Relaxed crystal structures

MgP2O6 (C2/c), relaxed in r2SCAN:
{"group": "C2/c", "cell": {"a": 9.676, "b": 8.828, "c": 4.992, "beta": 107.93}, "sites": [["Mg", "4e", 0, 0.11, 0.25], ["P", "8f", 0.2122, 0.4101, 0.2403], ["O", "8f", 0.1256, 0.0714, 0.6591], ["O", "8f", 0.1464, 0.4977, 0.4549], ["O", "8f", 0.1483, 0.2564, 0.1985]]}

SnSi2O6 (C2/c), relaxed in r2SCAN:
{"group": "C2/c", "cell": {"a": 9.703, "b": 8.918, "c": 5.355, "beta": 109.58}, "sites": [["Sn", "4e", 0, 0.1085, 0.25], ["Si", "8f", 0.1982, 0.4163, 0.2387], ["O", "8f", 0.1195, 0.0689, 0.6461], ["O", "8f", 0.143, 0.4934, 0.462], ["O", "8f", 0.1474, 0.2452, 0.1973]]}
